Hexagonal Cu2TaN2Br from first principles

Cu2TaN2Br was modelled from Cu2VN2Br (P-6m2; itself a randomly generated crystal) by replacing V by Ta.

Structure relaxed by LDA in the program VASP. Relaxed separately: the machine-learned potential SevenNet-l3i5.

Computing times, on virtual CPUs of a shared server
Method | k-points | One run
LDA (VASP) | 16×16×5 | 3.4 min on 1 CPU
r2SCAN (VASP) | 16×16×5 | 9.7 min on 2 CPUs
SevenNet-l3i5 | n/a | under 1 s on 1 CPU
One run is the wall time to compute the 6-atom cell from scratch, at fixed geometry with those k-points, plus any analysis of its bands, orbitals and charges, which differs between methods.

The density of states is a broadened average over interpolated bands, and can be 20% or more from the value at the Fermi level itself. The formation energy's elemental references include the Br2 molecule.

The crystal is hexagonal (P-6m2). Its primitive cell in POSCAR format:
Cu2TaN2Br
1.0
3.0749 0 0
-1.5375 2.663 0
0 0 9.1852
N Ta Cu Br
2 1 2 1
Direct
0.6667 0.3333 0.3644
0.6667 0.3333 0.6356
0 0 0.5
0.3333 0.6667 0.257
0.3333 0.6667 0.743
0.3333 0.6667 0

Property | LDA | SevenNet-l3i5
Formation energy (eV/atom) | −0.380 | −0.075
Volume per atom (Å³) | 12.54 | 13.33
Density of states at E_F (states/eV per atom) | 0.72 | n/a

It has no band gap in LDA, and the states at the Fermi level are mainly Cu d and Ta d.

At 0 K, SevenNet-l3i5 finds a vibration that is very soft or unstable.